Relaxed crystal structures

LaMoGa (P4/nmm), relaxed in r2SCAN:
{"group": "P4/nmm", "origin": 2, "cell": {"a": 3.956, "c": 8.661}, "sites": [["La", "2c", 0.25, 0.25, 0.3505], ["Mo", "2a", 0.75, 0.25, 0], ["Ga", "2c", 0.25, 0.25, 0.79]]}

LaMoGa (Pnma), relaxed in r2SCAN:
{"group": "Pnma", "cell": {"a": 7.683, "b": 4.274, "c": 8.062}, "sites": [["La", "4c", 0.0235, 0.25, 0.646], ["Mo", "4c", 0.0906, 0.25, 0.029], ["Ga", "4c", 0.2757, 0.25, 0.3338]]}

LaMoGa (Imma), relaxed in r2SCAN:
{"group": "Imma", "cell": {"a": 6.201, "b": 5.345, "c": 7.617}, "sites": [["La", "4e", 0, 0.25, 0.6383], ["Mo", "4a", 0, 0, 0], ["Ga", "4c", 0.25, 0.25, 0.25]]}

LaMoGa (Pmmn), relaxed in r2SCAN:
{"group": "Pmmn", "origin": 2, "cell": {"a": 4.531, "b": 4.367, "c": 94.559}, "sites": [["Mo", "2b", 0.25, 0.75, 0], ["Mo", "2b", 0.25, 0.75, 0.0333], ["Mo", "2b", 0.25, 0.75, 0.0666], ["Mo", "2b", 0.25, 0.75, 0.0991], ["Mo", "2b", 0.25, 0.75, 0.9667], ["Mo", "2b", 0.25, 0.75, 0.9334], ["Mo", "2b", 0.25, 0.75, 0.9007], ["Mo", "2a", 0.25, 0.25, 0.0167], ["Mo", "2a", 0.25, 0.25, 0.0502], ["Mo", "2a", 0.25, 0.25, 0.0835], ["Mo", "2a", 0.25, 0.25, 0.9833], ["Mo", "2a", 0.25, 0.25, 0.9498], ["Mo", "2a", 0.25, 0.25, 0.9162], ["Ga", "2a", 0.25, 0.25, 0.1149], ["Ga", "2a", 0.25, 0.25, 0.2356], ["Ga", "2a", 0.25, 0.25, 0.3569], ["Ga", "2a", 0.25, 0.25, 0.4777], ["Ga", "2a", 0.25, 0.25, 0.599], ["Ga", "2a", 0.25, 0.25, 0.7203], ["Ga", "2a", 0.25, 0.25, 0.8409], ["La", "2a", 0.25, 0.25, 0.1499], ["La", "2a", 0.25, 0.25, 0.2714], ["La", "2a", 0.25, 0.25, 0.3923], ["La", "2a", 0.25, 0.25, 0.5131], ["La", "2a", 0.25, 0.25, 0.6346], ["La", "2a", 0.25, 0.25, 0.7557], ["La", "2a", 0.25, 0.25, 0.877], ["La", "2b", 0.25, 0.75, 0.1838], ["La", "2b", 0.25, 0.75, 0.3053], ["La", "2b", 0.25, 0.75, 0.4259], ["La", "2b", 0.25, 0.75, 0.547], ["La", "2b", 0.25, 0.75, 0.6684], ["La", "2b", 0.25, 0.75, 0.7893], ["Ga", "2b", 0.25, 0.75, 0.2194], ["Ga", "2b", 0.25, 0.75, 0.3406], ["Ga", "2b", 0.25, 0.75, 0.4613], ["Ga", "2b", 0.25, 0.75, 0.5828], ["Ga", "2b", 0.25, 0.75, 0.7039], ["Ga", "2b", 0.25, 0.75, 0.8246]]}

LaMoGa (Cmcm), relaxed in r2SCAN:
{"group": "Cmcm", "cell": {"a": 4.529, "b": 187.912, "c": 4.38}, "sites": [["Mo", "4c", 0, 0.75, 0.25], ["Mo", "4c", 0, 0.7667, 0.25], ["Mo", "4c", 0, 0.7834, 0.25], ["Mo", "4c", 0, 0.7998, 0.25], ["Mo", "4c", 0, 0.7333, 0.25], ["Mo", "4c", 0, 0.7165, 0.25], ["Mo", "4c", 0, 0.7, 0.25], ["Mo", "4c", 0, 0.2584, 0.25], ["Mo", "4c", 0, 0.2753, 0.25], ["Mo", "4c", 0, 0.2921, 0.25], ["Mo", "4c", 0, 0.2416, 0.25], ["Mo", "4c", 0, 0.2248, 0.25], ["Mo", "4c", 0, 0.2081, 0.25], ["Ga", "4c", 0, 0.0041, 0.25], ["Ga", "4c", 0, 0.0648, 0.25], ["Ga", "4c", 0, 0.1258, 0.25], ["Ga", "4c", 0, 0.1918, 0.25], ["Ga", "4c", 0, 0.9433, 0.25], ["Ga", "4c", 0, 0.8824, 0.25], ["Ga", "4c", 0, 0.8229, 0.25], ["Ga", "4c", 0, 0.5346, 0.25], ["Ga", "4c", 0, 0.5954, 0.25], ["Ga", "4c", 0, 0.6562, 0.25], ["Ga", "4c", 0, 0.4736, 0.25], ["Ga", "4c", 0, 0.4128, 0.25], ["Ga", "4c", 0, 0.3521, 0.25], ["La", "4c", 0, 0.4915, 0.25], ["La", "4c", 0, 0.5524, 0.25], ["La", "4c", 0, 0.6132, 0.25], ["La", "4c", 0, 0.6737, 0.25], ["La", "4c", 0, 0.4307, 0.25], ["La", "4c", 0, 0.3699, 0.25], ["La", "4c", 0, 0.3115, 0.25], ["La", "4c", 0, 0.0219, 0.25], ["La", "4c", 0, 0.0826, 0.25], ["La", "4c", 0, 0.1439, 0.25], ["La", "4c", 0, 0.9611, 0.25], ["La", "4c", 0, 0.9004, 0.25], ["La", "4c", 0, 0.8392, 0.25]]}

LaMoGa (Pmma), relaxed in r2SCAN:
{"group": "Pmma", "cell": {"a": 4.515, "b": 4.398, "c": 57.911}, "sites": [["La", "2e", 0.25, 0, 0.0281], ["La", "2e", 0.25, 0, 0.2246], ["La", "2e", 0.25, 0, 0.6761], ["La", "2e", 0.25, 0, 0.8743], ["La", "2f", 0.25, 0.5, 0.1697], ["La", "2f", 0.25, 0.5, 0.3677], ["La", "2f", 0.25, 0.5, 0.7316], ["La", "2f", 0.25, 0.5, 0.9296], ["Mo", "2e", 0.25, 0, 0.4062], ["Mo", "2e", 0.25, 0, 0.4596], ["Mo", "2e", 0.25, 0, 0.5141], ["Mo", "2e", 0.25, 0, 0.5682], ["Mo", "2f", 0.25, 0.5, 0.4314], ["Mo", "2f", 0.25, 0.5, 0.4859], ["Mo", "2f", 0.25, 0.5, 0.5403], ["Mo", "2f", 0.25, 0.5, 0.5935], ["Ga", "2e", 0.25, 0, 0.0856], ["Ga", "2e", 0.25, 0, 0.2822], ["Ga", "2e", 0.25, 0, 0.619], ["Ga", "2e", 0.25, 0, 0.816], ["Ga", "2f", 0.25, 0.5, 0.1122], ["Ga", "2f", 0.25, 0.5, 0.3087], ["Ga", "2f", 0.25, 0.5, 0.7895], ["Ga", "2f", 0.25, 0.5, 0.9866]]}
